Relaxed surfaces of BaAlCuCdSe4 (I-4)

Miller indices refer to the conventional cell with roughly a = 6.8 Å, c = 8.7 Å. A slab's termination, or an adsorbate's site, needn't be the most stable one. Unless it was free, the lattice is the bulk crystal's, which may come from another functional.

A (001) slab (3 Al, 3 Ba, 3 Cd, 3 Cu and 12 Se atoms), relaxed in r2SCAN+rVV10 with the first 10 atoms held:
24
Lattice="6.9353 0 0 0 6.9353 0 0 0 28.4205" pbc="T T F"
Cu 3.468 0 12.107
Cd 0 3.468 12.107
Se 2.166 2.004 12.864
Se 4.769 4.932 12.864
Ba 0 0 14.21
Al 3.468 3.468 14.21
Se 4.932 2.166 15.557
Se 2.004 4.769 15.557
Cd 3.468 0 16.314
Cu 0 3.468 16.314
Se 1.23 1.598 8.779
Se 5.705 5.338 8.779
Cu 0 3.468 9.102
Al 0 0 9.997
Ba 3.468 3.468 10.066
Se 5.445 1.253 11.459
Se 1.49 5.682 11.459
Se 1.273 1.452 17.22
Se 5.662 5.483 17.22
Ba 3.468 3.468 18.269
Al 0 0 18.67
Cd 0 3.468 19.165
Se 5.514 1.479 19.891
Se 1.421 5.456 19.891

A (101) slab (6 Al, 6 Ba, 6 Cd, 6 Cu and 24 Se atoms), relaxed in r2SCAN+rVV10 with the first 22 atoms held:
48
Lattice="6.4612 0 0 0.9831 11.7038 0 0 0 31.8548" pbc="T T F"
Se 2.933 0.702 12.562
Se 6.655 6.554 12.562
Ba 0.983 3.484 13.252
Ba 4.705 9.336 13.252
Se 4.098 3.878 14.067
Se 1.359 9.73 14.067
Cu 4.214 1.43 14.589
Cu 1.475 7.281 14.589
Se 6.48 1.53 15.654
Se 3.741 7.382 15.654
Al 4.705 5.227 15.927
Al 1.966 11.078 15.927
Se 0.605 5.46 16.075
Se 4.327 11.312 16.075
Cd 1.475 3.172 17.265
Cd 5.197 9.024 17.265
Se 3.916 4.186 17.914
Se 1.177 10.038 17.914
Ba 4.705 1.117 18.603
Ba 1.966 6.969 18.603
Se 1.359 1.51 19.418
Se 5.081 7.362 19.418
Ba 6.23 0.121 8.197
Se 2.961 0.503 8.595
Se 6.449 6.18 8.772
Cu 0.412 4.118 9.812
Cu 4.02 10.18 9.764
Se 6.408 9.769 10.346
Se 2.751 3.994 10.368
Al 3.626 1.826 10.542
Al 0.916 7.522 10.507
Se 6.031 2.027 10.617
Se 3.211 8.143 10.566
Cd 4.619 5.793 10.68
Cd 1.709 11.172 11.756
Cu 4.952 4.99 19.948
Cu 1.994 10.913 20.032
Se 5.085 10.928 21.202
Se 1.297 5.054 21.262
Al 5.89 8.646 21.334
Se 1.797 8.91 21.327
Al 2.176 2.842 21.363
Se 4.547 3.206 21.51
Cd 5.981 0.921 21.922
Cd 3.532 6.12 21.996
Se 1.506 1.646 23.359
Se 5.125 7.623 23.354
Ba 3.251 10.266 23.617
